Relaxed structures: P21/m HfTe3(001) on I4/mmm PbF4(001)

3 cells of HfTe3(001) on 4 of PbF4(001), with [100] along [110]; the film is strained by +2.7% and +2.6% in the plane and −1.2% along its normal. The learned potential PET-MAD placed the film on the substrate, for up to three pairs of terminations. DFT then relaxed up to 6 Å on each side of the interface, with the rest of the substrate held and the rest of the film rigid, and the same atoms of each slab alone.

The interface (80 F, 12 Hf, 20 Pb and 36 Te atoms), relaxed in r2SCAN+rVV10:
148
Lattice="4.2807 4.2807 0 -8.5613 8.5613 0 0 0 51.84" pbc="T T F"
F -0.01 4.284 6.701
F 4.27 4.284 6.701
F -4.291 8.565 6.701
F -0.01 8.565 6.701
F -0.007 2.141 8.616
F -2.145 4.276 8.616
F 2.136 4.276 8.616
F -4.288 6.421 8.616
F -0.007 6.421 8.616
F -6.426 8.557 8.616
F -2.145 8.557 8.616
F -4.288 10.702 8.616
Pb -0.004 4.282 8.657
Pb 4.277 4.282 8.657
Pb -4.285 8.563 8.657
Pb -0.004 8.563 8.657
F 0.001 0.005 10.627
F -4.28 4.285 10.627
F 0.001 4.285 10.627
F -4.28 8.566 10.627
F -2.139 2.143 10.679
F 2.142 2.143 10.679
F -6.42 6.423 10.679
F -2.139 6.423 10.679
Pb -2.14 2.14 12.652
F 0 2.14 12.652
Pb 2.14 2.14 12.652
F -2.14 4.281 12.652
F 2.14 4.281 12.652
Pb -6.421 6.421 12.652
F -4.281 6.421 12.652
Pb -2.14 6.421 12.652
F 0 6.421 12.652
F -6.421 8.561 12.652
F -2.14 8.561 12.652
F -4.281 10.702 12.652
F 0 0 14.516
F -4.281 4.281 14.516
F 0 4.281 14.516
F -4.281 8.561 14.516
F -2.14 2.14 14.633
F 2.14 2.14 14.633
F -6.421 6.421 14.633
F -2.14 6.421 14.633
Pb 0 0 16.497
F 0 2.14 16.497
Pb -4.281 4.281 16.497
F -2.14 4.281 16.497
Pb 0 4.281 16.497
F 2.14 4.281 16.497
F -4.281 6.421 16.497
F 0 6.421 16.497
F -6.421 8.561 16.497
Pb -4.281 8.561 16.497
F -2.14 8.561 16.497
F -4.281 10.702 16.497
F -2.14 2.14 18.361
F 2.14 2.14 18.361
F -6.421 6.421 18.361
F -2.14 6.421 18.361
F 0 0 18.479
F -4.281 4.281 18.479
F 0 4.281 18.479
F -4.281 8.561 18.479
Pb -2.14 2.14 20.343
F 0 2.14 20.343
Pb 2.14 2.14 20.343
F -2.14 4.281 20.343
F 2.14 4.281 20.343
Pb -6.421 6.421 20.343
F -4.281 6.421 20.343
Pb -2.14 6.421 20.343
F 0 6.421 20.343
F -6.421 8.561 20.343
F -2.14 8.561 20.343
F -4.281 10.702 20.343
F -4.284 8.559 22.04
F -0.038 0.04 22.16
F -4.242 4.242 22.171
F -0.003 4.282 22.241
F 2.13 2.147 22.336
F -2.134 6.413 22.336
F 2.139 6.421 22.339
F -2.138 10.696 22.334
Pb -4.283 8.567 24.018
Pb -8.556 8.562 24.148
Pb -4.286 4.291 24.158
Pb 0 4.285 24.232
F -4.273 6.434 24.236
F -6.415 8.569 24.228
F -2.15 8.551 24.239
F -4.29 10.699 24.226
F -0.004 2.134 24.418
F -2.15 4.279 24.425
F 2.151 4.29 24.418
F 0.005 6.434 24.427
F -4.292 8.574 26.039
F -4.409 4.42 26.176
F -8.428 8.441 26.165
F 0.003 4.275 26.265
Te 2.396 3.801 28.536
Te -0.456 6.649 28.532
Te 0.463 1.863 28.563
Te -2.385 4.707 28.567
Te -5.244 7.562 28.589
Te -3.294 9.521 28.582
Hf 0.015 4.266 30.218
Hf -2.839 7.12 30.218
Hf -5.692 9.973 30.218
Te 2.144 6.394 31.339
Te -0.708 9.248 31.344
Te -3.563 12.103 31.343
Te 1.443 2.84 32.369
Te -1.411 5.694 32.369
Te -4.265 8.547 32.373
Hf 3.575 4.969 33.476
Hf 0.722 7.823 33.476
Hf -2.132 10.677 33.476
Te -1.112 3.093 35.098
Te -3.966 5.947 35.098
Te -6.819 8.8 35.098
Te 1.159 5.461 35.178
Te -1.695 8.315 35.178
Te -4.549 11.168 35.178
Te 1.399 2.77 38.479
Te -1.455 5.623 38.479
Te -4.309 8.477 38.479
Te -0.584 0.843 38.574
Te -3.438 3.697 38.574
Te -6.292 6.551 38.574
Hf -0.994 3.253 40.192
Hf -3.848 6.107 40.192
Hf -6.702 8.961 40.192
Te 1.132 5.382 41.285
Te -1.722 8.236 41.285
Te -4.576 11.09 41.285
Te 0.43 1.825 42.332
Te -2.423 4.679 42.332
Te -5.277 7.533 42.332
Hf 2.551 3.946 43.426
Hf -0.303 6.8 43.426
Hf -3.156 9.653 43.426
Te 0.154 4.413 45.12
Te 2.127 6.366 45.065
Te -2.7 7.267 45.12
Te -0.727 9.22 45.065
Te -5.553 10.121 45.12
Te -3.581 12.074 45.065

The strained slab of P21/m HfTe3(001) alone (12 Hf and 36 Te atoms), relaxed in r2SCAN+rVV10:
48
Lattice="4.2807 4.2807 0 -8.5613 8.5613 0 0 0 30.24" pbc="T T F"
Te 2.407 3.809 6.841
Te -0.447 6.664 6.842
Te -3.3 9.518 6.842
Te 0.459 1.848 6.853
Te -2.394 4.702 6.851
Te -5.248 7.556 6.85
Hf 0.01 4.26 8.524
Hf -2.844 7.114 8.524
Hf -5.697 9.967 8.524
Te 2.145 6.394 9.622
Te -0.708 9.247 9.622
Te -3.562 12.101 9.622
Te 1.438 2.833 10.656
Te -1.417 5.687 10.656
Te -4.27 8.541 10.656
Hf 3.571 4.964 11.754
Hf 0.718 7.817 11.754
Hf -2.136 10.671 11.754
Te -1.116 3.087 13.376
Te -3.97 5.941 13.376
Te -6.823 8.795 13.376
Te 1.155 5.455 13.456
Te -1.699 8.309 13.456
Te -4.553 11.163 13.456
Te 1.395 2.764 16.757
Te -1.459 5.618 16.757
Te -4.313 8.472 16.757
Te -0.588 0.838 16.852
Te -3.442 3.692 16.852
Te -6.296 6.545 16.852
Hf -0.998 3.248 18.47
Hf -3.852 6.102 18.47
Hf -6.706 8.955 18.47
Te 1.128 5.377 19.563
Te -1.726 8.23 19.563
Te -4.58 11.084 19.563
Te 0.426 1.82 20.61
Te -2.427 4.674 20.61
Te -5.281 7.527 20.61
Hf 2.547 3.94 21.704
Hf -0.307 6.794 21.704
Hf -3.16 9.648 21.704
Te 2.123 6.361 23.343
Te -0.731 9.214 23.343
Te -3.585 12.068 23.343
Te 0.15 4.408 23.398
Te -2.704 7.262 23.398
Te -5.557 10.115 23.398
